Relaxed structures from a DFT study of these cases:
- interstitial H in WC (P-6m2)
- a neutral C vacancy in WC (P-6m2)
- H trapped at a vacancy of C in WC (P-6m2)
- a neutral W vacancy in WC (P-6m2)
- H trapped at a vacancy of W in WC (P-6m2)
- H migration by the interstitial mechanism in WC (P-6m2)

They can include metastable forms, forms that only their symmetry keeps from distorting, and reference structures, such as a clean host or a free molecule. Many lattices were held, and may come from another functional. Learned potentials proposed many of the starting structures, and made any amorphous part.

A perfect crystal (WC), loosely relaxed in r2SCAN+rVV10 with the lattice free:
{"group": "P-6m2", "cell": {"a": 2.912, "c": 2.838}, "sites": [["C", "1d", "1/3", "2/3", 0.5], ["W", "1a", 0, 0, 0]]}

A supercell (64 C, 1 H and 64 W atoms), relaxed in r2SCAN:
129
Lattice="0 0 11.3592 11.6671 0 0 -5.8336 10.104 0" pbc="T T T"
W 5.836 0.002 0.011
W 8.742 0.002 0.011
H 1.454 0.842 0.032
W 4.379 2.531 0.011
W 7.289 2.527 0.011
W 10.2 2.531 0.011
W 1.456 2.587 0.01
W -0.006 5.058 0.011
W 2.917 5.058 0.011
W 5.831 5.053 0.011
W 8.747 5.053 0.011
W -1.459 7.574 0.011
W 1.455 7.579 0.011
W 4.37 7.574 0.011
W 7.289 7.572 0.011
W -2.868 10.075 0.011
W 5.779 10.074 0.01
C -0.023 1.697 1.436
C 2.933 1.697 1.436
C 5.832 1.687 1.431
C 8.745 1.687 1.431
C -1.464 4.212 1.431
C 1.455 4.218 1.433
C 4.374 4.212 1.431
C 7.289 4.211 1.431
C -2.921 6.734 1.431
C -0.004 6.737 1.431
C 2.914 6.737 1.431
C 5.831 6.735 1.431
C -4.379 9.24 1.436
C -1.456 9.26 1.433
C 1.455 9.264 1.431
C 4.366 9.26 1.433
W 2.914 0.001 2.85
W 5.833 0.002 2.852
W 8.746 0.002 2.852
W 11.664 0.001 2.85
W 1.455 2.527 2.85
W 4.375 2.529 2.853
W 7.289 2.527 2.852
W 10.203 2.529 2.853
W -0.005 5.054 2.852
W 2.916 5.054 2.852
W 5.831 5.053 2.852
W 8.747 5.053 2.852
W -1.461 7.577 2.852
W 1.455 7.579 2.852
W 4.373 7.577 2.852
W 7.289 7.576 2.853
C -0.003 1.685 4.268
C 2.912 1.685 4.269
C 5.831 1.685 4.271
C 8.746 1.685 4.271
C -1.462 4.212 4.272
C 1.455 4.211 4.269
C 4.372 4.212 4.271
C 7.288 4.211 4.271
C -2.92 6.737 4.271
C -0.004 6.737 4.271
C 2.913 6.737 4.271
C 5.829 6.737 4.271
C -4.379 9.265 4.269
C -1.463 9.264 4.269
C 1.455 9.264 4.271
C 4.372 9.264 4.269
W 2.914 0.001 5.69
W 5.83 0.001 5.69
W 8.748 0.001 5.69
W 11.665 0.001 5.69
W 1.455 2.527 5.69
W 4.372 2.527 5.69
W 7.289 2.527 5.69
W 10.206 2.527 5.69
W -0.003 5.053 5.69
W 2.914 5.053 5.69
W 5.831 5.053 5.69
W 8.747 5.053 5.69
W -1.462 7.579 5.69
W 1.455 7.579 5.69
W 4.373 7.579 5.69
W 7.289 7.579 5.69
C -0.003 1.685 7.112
C 2.912 1.685 7.112
C 5.831 1.685 7.109
C 8.746 1.685 7.109
C -1.462 4.212 7.109
C 1.455 4.211 7.111
C 4.372 4.212 7.109
C 7.288 4.211 7.109
C -2.92 6.737 7.109
C -0.004 6.737 7.11
C 2.913 6.737 7.11
C 5.829 6.737 7.109
C -4.379 9.265 7.112
C -1.463 9.264 7.111
C 1.455 9.264 7.11
C 4.372 9.264 7.111
W 2.914 0.001 8.53
W 5.832 0.002 8.529
W 8.746 0.002 8.528
W 11.664 0.001 8.53
W 1.456 2.527 8.53
W 4.375 2.529 8.528
W 7.289 2.527 8.529
W 10.203 2.529 8.528
W -0.005 5.054 8.529
W 2.916 5.054 8.529
W 5.831 5.053 8.53
W 8.747 5.053 8.529
W -1.462 7.577 8.529
W 1.455 7.579 8.529
W 4.372 7.577 8.528
W 7.289 7.576 8.528
C -0.022 1.696 9.945
C 2.932 1.697 9.945
C 5.832 1.687 9.95
C 8.745 1.687 9.949
C -1.465 4.212 9.949
C 1.455 4.219 9.947
C 4.374 4.212 9.95
C 7.289 4.211 9.949
C -2.921 6.735 9.949
C -0.004 6.737 9.949
C 2.914 6.737 9.949
C 5.831 6.735 9.95
C -4.379 9.241 9.945
C -1.456 9.26 9.948
C 1.455 9.264 9.949
C 4.365 9.26 9.947

A supercell (63 C and 64 W atoms), relaxed in r2SCAN:
127
Lattice="0 0 11.3592 11.6671 0 0 -5.8336 10.104 0" pbc="T T T"
W 2.908 0.004 0.001
W 5.834 -0.001 0.001
W 8.76 0.005 0.001
W 4.376 2.527 0.002
W 7.292 2.527 0.002
W 0 5.04 0.001
W 2.918 5.05 0.002
W 5.834 5.051 0.003
W 8.749 5.05 0.002
W -1.458 7.577 0.001
W 1.459 7.577 0.001
W 4.377 7.576 0.002
W 7.291 7.576 0.002
C 2.888 1.691 1.42
C 5.834 1.69 1.42
C 8.779 1.692 1.42
C -1.451 4.18 1.42
C 1.451 4.18 1.42
C 4.373 4.208 1.42
C 7.293 4.208 1.42
C -2.922 6.732 1.42
C 0 6.731 1.42
C 2.922 6.732 1.42
C 5.833 6.737 1.42
C -4.397 9.283 1.42
C -1.462 9.263 1.42
C 1.462 9.264 1.42
C 4.396 9.283 1.42
W 2.908 0.004 2.839
W 5.834 -0.001 2.838
W 8.76 0.005 2.839
W 4.375 2.527 2.838
W 7.292 2.527 2.838
W 0 5.04 2.839
W 2.918 5.051 2.838
W 5.834 5.051 2.837
W 8.749 5.05 2.838
W -1.458 7.577 2.838
W 1.459 7.577 2.838
W 4.377 7.576 2.838
W 7.291 7.576 2.838
W 1.465 2.529 2.867
W 10.202 2.529 2.868
W 5.834 10.096 2.867
C 0 1.683 4.248
C 2.919 1.69 4.256
C 5.834 1.684 4.258
C 8.749 1.69 4.256
C -1.466 4.207 4.256
C 1.465 4.207 4.256
C 4.377 4.21 4.259
C 7.29 4.21 4.259
C -2.918 6.735 4.258
C 0 6.73 4.259
C 2.917 6.735 4.258
C 5.833 6.734 4.259
C -4.381 9.256 4.256
C -1.463 9.264 4.259
C 1.463 9.264 4.259
C 4.381 9.256 4.256
W 0.001 0.001 5.681
W 2.916 0 5.684
W 5.834 0 5.678
W 8.752 0 5.684
W -1.456 2.524 5.682
W 1.457 2.524 5.682
W 4.377 2.526 5.679
W 7.291 2.526 5.679
W 0 5.049 5.684
W 2.918 5.052 5.679
W 5.834 5.051 5.679
W 8.749 5.052 5.679
W -4.375 7.575 5.679
W -1.459 7.576 5.678
W 1.459 7.577 5.678
W 4.375 7.575 5.679
C 0 1.684 7.099
C 2.917 1.685 7.099
C 5.833 1.684 7.099
C 8.75 1.685 7.099
C -1.46 4.209 7.1
C 1.46 4.209 7.099
C 4.375 4.209 7.099
C 7.292 4.209 7.1
C -2.917 6.735 7.099
C -0.001 6.734 7.099
C 2.917 6.735 7.099
C 5.833 6.736 7.099
C -4.377 9.26 7.099
C -1.459 9.262 7.099
C 1.459 9.262 7.099
C 4.376 9.261 7.099
W 0 0.001 8.517
W 2.916 0 8.515
W 5.834 0 8.521
W 8.752 0 8.515
W -1.456 2.524 8.517
W 1.457 2.524 8.517
W 4.377 2.526 8.52
W 7.291 2.526 8.52
W 0 5.049 8.515
W 2.918 5.052 8.52
W 5.834 5.051 8.52
W 8.749 5.052 8.52
W -4.375 7.575 8.52
W -1.459 7.576 8.521
W 1.459 7.577 8.521
W 4.375 7.575 8.52
C 2.919 1.69 9.943
C 5.833 1.684 9.941
C 8.749 1.691 9.943
C -1.465 4.207 9.943
C 1.465 4.207 9.942
C 4.377 4.21 9.94
C 7.29 4.21 9.94
C -2.918 6.735 9.941
C 0 6.73 9.94
C 2.917 6.735 9.941
C 5.833 6.734 9.94
C -4.38 9.256 9.943
C -1.463 9.264 9.94
C 1.463 9.264 9.94
C 4.38 9.256 9.942
C 0 1.683 9.951
W 1.465 2.529 11.331
W 10.202 2.529 11.331
W 5.834 10.095 11.331

A supercell (63 C, 1 H and 64 W atoms), relaxed in r2SCAN:
128
Lattice="0 0 11.3592 11.6671 0 0 -5.8336 10.104 0" pbc="T T T"
W 2.909 0.003 0.003
W 8.767 0.004 0.003
W 4.38 2.524 0.004
W 7.295 2.524 0.004
W -2.915 5.049 0.004
W 0.003 5.034 0.003
W 2.923 5.048 0.004
W 5.837 5.048 0.004
W -4.372 7.572 0.004
W -1.454 7.574 0.003
W 1.463 7.574 0.003
W 4.38 7.572 0.004
W 0.004 10.101 0.003
H 0.002 1.684 1.427
C 2.894 1.691 1.421
C 5.838 1.686 1.422
C 8.78 1.692 1.422
C -1.452 4.179 1.422
C 1.458 4.178 1.421
C 4.378 4.206 1.422
C 7.296 4.206 1.422
C -2.918 6.729 1.422
C 0.004 6.726 1.422
C 2.925 6.73 1.422
C 5.837 6.733 1.422
C -4.393 9.276 1.422
C -1.46 9.261 1.422
C 1.468 9.261 1.422
C 4.402 9.275 1.421
W 2.909 0.003 2.84
W 8.767 0.004 2.841
W 4.38 2.524 2.84
W 7.295 2.524 2.84
W -2.915 5.049 2.84
W 0.004 5.034 2.841
W 2.923 5.048 2.84
W 5.837 5.048 2.84
W -4.372 7.573 2.84
W -1.455 7.574 2.84
W 1.463 7.574 2.84
W 4.38 7.572 2.84
W 0.004 10.101 2.84
W 1.472 2.528 2.877
W 10.201 2.529 2.88
W 5.837 10.089 2.878
C 0.003 1.681 4.256
C 2.924 1.688 4.26
C 5.837 1.681 4.259
C 8.75 1.688 4.261
C -1.464 4.206 4.261
C 1.471 4.205 4.261
C 4.381 4.207 4.261
C 7.293 4.208 4.261
C -2.914 6.732 4.259
C 0.004 6.726 4.261
C 2.921 6.732 4.258
C 5.838 6.73 4.261
C -4.376 9.251 4.26
C -1.46 9.261 4.26
C 1.468 9.262 4.261
C 4.384 9.251 4.261
W -1.453 2.521 5.686
W 1.461 2.521 5.686
W 4.381 2.523 5.681
W 7.294 2.523 5.681
W -2.915 5.05 5.681
W 0.004 5.046 5.686
W 2.923 5.05 5.681
W 5.838 5.048 5.681
W -4.371 7.572 5.681
W -1.455 7.574 5.679
W 1.463 7.574 5.679
W 4.379 7.572 5.681
W -5.829 10.102 5.686
W -2.914 10.101 5.686
W 0.004 10.101 5.679
W 2.923 10.101 5.686
C 0.004 1.681 7.101
C 2.921 1.683 7.101
C 5.837 1.68 7.101
C 8.753 1.683 7.101
C -1.457 4.206 7.101
C 1.465 4.206 7.101
C 4.379 4.206 7.101
C 7.296 4.206 7.101
C -2.912 6.733 7.101
C 0.003 6.731 7.101
C 2.92 6.733 7.101
C 5.837 6.733 7.101
C -4.373 9.256 7.101
C -1.455 9.259 7.101
C 1.463 9.259 7.101
C 4.381 9.257 7.101
W -1.452 2.521 8.517
W 1.461 2.521 8.517
W 4.382 2.523 8.522
W 7.294 2.523 8.522
W -2.915 5.049 8.522
W 0.004 5.046 8.517
W 2.923 5.05 8.522
W 5.838 5.048 8.522
W -4.371 7.572 8.522
W -1.455 7.574 8.523
W 1.463 7.574 8.523
W 4.379 7.572 8.522
W -5.829 10.102 8.517
W -2.914 10.101 8.516
W 0.004 10.101 8.523
W 2.923 10.101 8.517
C 0.004 1.681 9.947
C 2.925 1.688 9.942
C 5.838 1.681 9.944
C 8.751 1.688 9.942
C -1.463 4.206 9.942
C 1.471 4.205 9.941
C 4.381 4.208 9.941
C 7.293 4.208 9.941
C -2.914 6.732 9.944
C 0.004 6.726 9.942
C 2.921 6.732 9.944
C 5.838 6.73 9.941
C -4.376 9.251 9.942
C -1.46 9.261 9.942
C 1.468 9.262 9.942
C 4.384 9.251 9.941
W 1.474 2.528 11.324
W 10.202 2.528 11.325
W 5.838 10.087 11.324

A supercell (64 C and 63 W atoms), relaxed in r2SCAN:
127
Lattice="0 0 11.3592 11.6671 0 0 -5.8336 10.104 0" pbc="T T T"
W 5.833 -0.001 -0.001
W -1.421 2.515 -0.001
W 1.42 2.516 -0.001
W 4.371 2.523 -0.001
W 7.295 2.523 -0.001
W 0 5.048 -0.001
W -2.917 5.051 -0.001
W 2.916 5.052 -0.001
W 5.833 5.055 -0.001
W -4.364 7.613 -0.001
W -1.46 7.578 -0.001
W 1.461 7.578 -0.001
W 4.363 7.615 -0.001
W -2.942 10.075 -0.001
W 2.944 10.075 -0.001
C 2.911 1.679 1.406
C 5.834 1.681 1.42
C 8.755 1.68 1.407
C -1.465 4.205 1.413
C 1.463 4.206 1.413
C 4.373 4.21 1.419
C 7.293 4.21 1.42
C -2.922 6.732 1.413
C 0 6.735 1.416
C 2.922 6.732 1.413
C 5.834 6.742 1.406
C -1.459 9.267 1.413
C 1.458 9.269 1.413
C 0 1.782 1.467
C -4.292 9.213 1.466
C 4.29 9.211 1.466
W 11.666 0 2.747
W 5.833 0 2.837
W -1.455 2.529 2.836
W 1.454 2.529 2.836
W 4.376 2.526 2.838
W 7.289 2.527 2.838
W 5.833 5.05 2.838
W -0.001 5.056 2.837
W 2.918 5.051 2.837
W 8.749 5.051 2.837
W -4.37 7.579 2.835
W -1.454 7.575 2.838
W 1.454 7.575 2.837
W 4.37 7.58 2.836
W -2.916 10.098 2.835
W 2.915 10.098 2.836
C -0.001 1.669 4.243
C -4.389 9.269 4.243
C 4.387 9.269 4.243
C 2.915 1.683 4.27
C 5.832 1.684 4.257
C 8.749 1.684 4.271
C -1.458 4.209 4.26
C 1.456 4.209 4.26
C 4.375 4.209 4.257
C 7.29 4.21 4.257
C -2.917 6.737 4.26
C 0 6.735 4.257
C 2.916 6.737 4.26
C 5.833 6.737 4.27
C -1.46 9.26 4.26
C 1.459 9.26 4.26
W -0.001 -0.001 5.679
W 2.909 0 5.679
W 8.756 0.001 5.679
W 1.456 2.518 5.679
W 4.372 2.524 5.679
W 7.294 2.524 5.679
W 10.21 2.519 5.679
W 0 5.049 5.679
W -2.916 5.052 5.679
W 2.915 5.052 5.679
W 5.833 5.054 5.679
W -1.46 7.578 5.679
W 1.46 7.578 5.679
W 4.38 7.583 5.679
W 7.287 7.583 5.679
W -0.001 10.102 5.679
C -0.001 1.669 7.115
C 2.915 1.683 7.087
C 5.832 1.684 7.101
C 8.749 1.684 7.087
C -1.458 4.209 7.098
C 1.456 4.209 7.098
C 4.375 4.209 7.101
C 7.29 4.21 7.101
C -2.917 6.737 7.098
C 0 6.735 7.101
C 2.916 6.737 7.098
C 5.833 6.737 7.087
C -4.389 9.269 7.115
C -1.461 9.26 7.098
C 1.459 9.26 7.098
C 4.387 9.269 7.115
W 5.833 0 8.521
W -1.454 2.529 8.522
W 1.454 2.529 8.521
W 4.376 2.526 8.519
W 7.289 2.527 8.52
W 5.833 5.05 8.519
W -0.001 5.055 8.52
W 2.918 5.051 8.521
W 8.749 5.051 8.521
W -4.37 7.579 8.523
W -1.454 7.575 8.52
W 1.454 7.575 8.52
W 4.37 7.58 8.521
W -2.916 10.098 8.523
W 2.915 10.098 8.522
W 11.666 -0.001 8.611
C 5.834 1.681 9.938
C 0.001 1.782 9.891
C -1.465 4.205 9.945
C 1.463 4.206 9.945
C 4.373 4.21 9.938
C 7.293 4.21 9.938
C -2.922 6.732 9.945
C 0 6.735 9.941
C 2.922 6.732 9.944
C -4.293 9.213 9.892
C 4.29 9.211 9.891
C -1.459 9.267 9.945
C 1.458 9.268 9.945
C 2.911 1.679 9.952
C 8.755 1.68 9.95
C 5.834 6.742 9.952

A supercell (64 C, 1 H and 63 W atoms), relaxed in r2SCAN:
128
Lattice="0 0 11.3592 11.6671 0 0 -5.8336 10.104 0" pbc="T T T"
W 5.829 -0.001 0.001
W -1.424 2.517 0
W 7.293 2.526 0.001
W 0 5.048 -0.001
W 2.914 5.048 0.001
W 5.834 5.053 0.001
W 8.748 5.051 0
W -4.365 7.61 0
W -1.46 7.578 -0.001
W 1.455 7.575 0.003
W 4.354 7.577 0.023
W 2.906 10.085 0.023
C 2.91 1.679 1.405
C 5.832 1.683 1.421
C 8.748 1.681 1.412
C -1.466 4.208 1.413
C 1.462 4.206 1.413
C 4.374 4.208 1.421
C 7.293 4.21 1.421
C -2.921 6.731 1.413
C -0.002 6.734 1.416
C 2.913 6.724 1.42
C 5.831 6.736 1.411
C -1.46 9.266 1.413
C 1.446 9.265 1.42
C 0 1.788 1.465
C -4.287 9.211 1.464
C 4.274 9.203 1.46
W 11.664 -0.001 2.731
W 5.83 0 2.839
W -1.455 2.531 2.835
W 1.453 2.53 2.834
W 4.376 2.526 2.839
W 7.288 2.527 2.841
W 2.916 5.048 2.839
W 5.833 5.049 2.841
W -0.002 5.055 2.838
W 8.749 5.051 2.838
W -4.37 7.578 2.834
W -1.455 7.574 2.838
W 1.449 7.572 2.842
W 4.365 7.577 2.841
W -2.915 10.097 2.832
W 2.91 10.094 2.841
C -0.002 1.669 4.237
C -4.389 9.269 4.236
C 4.386 9.269 4.243
C 2.916 1.684 4.267
C 5.832 1.685 4.259
C 8.75 1.684 4.269
C -1.458 4.21 4.26
C 1.455 4.209 4.259
C 4.376 4.209 4.259
C 7.29 4.21 4.259
C -2.917 6.737 4.26
C -0.002 6.735 4.259
C 2.914 6.737 4.262
C 5.833 6.738 4.27
C -1.461 9.26 4.259
C 1.458 9.259 4.262
W 0.003 0.002 5.664
W 2.913 0.002 5.673
W 8.756 0.001 5.679
W 1.458 2.521 5.674
W 4.374 2.525 5.678
W 7.294 2.525 5.68
W 10.209 2.52 5.675
W -2.916 5.053 5.679
W 0 5.05 5.679
W 2.916 5.053 5.68
W 5.834 5.054 5.68
W -1.46 7.578 5.679
W 1.459 7.578 5.681
W 4.379 7.583 5.68
W 7.287 7.582 5.675
W 0 10.102 5.68
C 0.005 1.674 7.105
C 2.918 1.685 7.084
C 5.834 1.685 7.101
C 8.75 1.683 7.095
C -1.456 4.21 7.096
C 1.457 4.211 7.096
C 4.377 4.21 7.101
C 7.29 4.21 7.102
C -2.917 6.738 7.097
C 0.002 6.737 7.102
C 2.918 6.738 7.101
C 5.832 6.739 7.095
C -4.381 9.272 7.104
C -1.458 9.261 7.097
C 1.461 9.262 7.101
C 4.389 9.271 7.105
W 5.836 0.001 8.521
W 8.754 0.002 8.521
W -1.452 2.533 8.52
W 1.458 2.532 8.516
W 4.378 2.528 8.519
W 7.292 2.527 8.52
W -2.918 5.051 8.52
W 0 5.057 8.52
W 2.919 5.053 8.521
W 5.834 5.052 8.52
W -4.366 7.581 8.52
W -1.452 7.575 8.519
W 1.459 7.578 8.523
W 4.379 7.579 8.52
W -2.911 10.101 8.518
W 0.025 0.015 8.555
C 2.912 1.681 9.95
C 5.835 1.684 9.938
C 0.005 1.781 9.877
C -1.465 4.205 9.945
C 1.464 4.207 9.944
C 4.375 4.211 9.939
C 7.293 4.21 9.938
C -2.923 6.734 9.945
C 0.001 6.735 9.942
C 2.922 6.734 9.947
C -4.289 9.218 9.877
C 4.302 9.218 9.922
C -1.457 9.267 9.943
C 1.459 9.269 9.947
C 8.758 1.675 9.955
C 5.831 6.748 9.957
H 5.214 9.74 10.391
W 1.422 2.515 11.357
W 4.37 2.523 11.358
W -2.942 10.078 11.356

A supercell (64 C, 1 H and 63 W atoms), relaxed in r2SCAN:
128
Lattice="0 0 11.3592 11.6671 0 0 -5.8336 10.104 0" pbc="T T T"
W 5.834 0.001 0
W -1.445 2.518 0.001
W 1.412 2.52 0
W 4.369 2.527 0
W 7.288 2.528 0
W -2.917 5.051 0
W 0.002 5.054 0
W 2.914 5.053 0
W 5.829 5.056 0
W -4.366 7.615 0
W -1.46 7.579 0
W 1.458 7.574 0
W 4.357 7.621 0
W -2.944 10.078 0
W 2.93 10.096 0
C 2.907 1.681 1.405
C 5.83 1.683 1.421
C 8.731 1.695 1.425
C -1.457 4.21 1.418
C 1.46 4.21 1.415
C 4.374 4.211 1.42
C 7.291 4.213 1.421
C -2.923 6.733 1.413
C -0.001 6.737 1.42
C 2.917 6.735 1.415
C 5.831 6.745 1.405
C -1.459 9.268 1.413
C 1.458 9.261 1.418
C 0 1.775 1.479
C -4.284 9.209 1.471
C 4.296 9.216 1.479
W 5.834 -0.001 2.838
W -1.452 2.529 2.836
W 1.459 2.53 2.84
W 4.376 2.527 2.84
W 7.286 2.529 2.841
W 5.833 5.05 2.84
W -2.916 5.051 2.838
W 0 5.057 2.84
W 2.918 5.051 2.837
W -4.368 7.577 2.837
W -1.453 7.574 2.839
W 1.454 7.575 2.84
W 4.372 7.575 2.84
W -5.825 10.098 2.762
W -2.913 10.098 2.837
W 2.917 10.097 2.836
C 0.003 1.668 4.246
C -4.38 9.264 4.247
C 4.39 9.267 4.246
C 2.918 1.684 4.274
C 5.833 1.683 4.258
C 8.753 1.682 4.271
C -1.456 4.209 4.262
C 1.458 4.209 4.261
C 4.378 4.208 4.258
C 7.292 4.211 4.258
C -2.915 6.735 4.261
C 0 6.736 4.259
C 2.917 6.736 4.261
C 5.834 6.734 4.274
C -1.457 9.26 4.261
C 1.461 9.26 4.262
W 2.913 0 5.68
W 8.758 0.001 5.68
W 1.458 2.519 5.68
W 4.375 2.524 5.68
W 7.296 2.523 5.68
W 10.212 2.518 5.68
W 0.002 5.049 5.68
W -2.914 5.051 5.68
W 2.915 5.053 5.68
W 5.835 5.053 5.68
W -4.377 7.581 5.68
W -1.458 7.578 5.68
W 1.461 7.578 5.68
W 4.381 7.581 5.68
W -5.83 10.102 5.68
W 0.002 10.102 5.68
C 0.003 1.668 7.114
C 2.918 1.684 7.086
C 5.833 1.683 7.101
C 8.753 1.682 7.088
C -1.456 4.209 7.098
C 1.458 4.209 7.099
C 4.378 4.208 7.102
C 7.292 4.211 7.101
C -2.915 6.735 7.099
C 0 6.736 7.1
C 2.917 6.736 7.098
C 5.834 6.734 7.086
C -4.38 9.264 7.112
C -1.457 9.26 7.099
C 1.461 9.26 7.098
C 4.39 9.267 7.113
W 5.834 -0.001 8.522
W -1.452 2.529 8.524
W 1.459 2.53 8.52
W 4.376 2.527 8.52
W 7.286 2.529 8.519
W -2.916 5.051 8.522
W 0 5.057 8.52
W 2.918 5.051 8.522
W 5.833 5.05 8.52
W -4.368 7.577 8.523
W -1.453 7.574 8.52
W 1.454 7.575 8.52
W 4.372 7.575 8.52
W -2.913 10.098 8.523
W 2.917 10.097 8.524
W -5.824 10.098 8.597
C 5.83 1.683 9.938
C 8.731 1.694 9.934
C 0 1.776 9.88
C -1.457 4.21 9.942
C 1.46 4.21 9.944
C 4.374 4.211 9.939
C 7.291 4.213 9.938
C -2.923 6.733 9.946
C -0.001 6.736 9.94
C 2.918 6.735 9.944
C -4.284 9.209 9.889
C 4.296 9.216 9.88
C -1.459 9.268 9.946
C 1.458 9.261 9.942
C 2.907 1.681 9.954
C 5.831 6.745 9.954
H 10.417 0.721 11.356
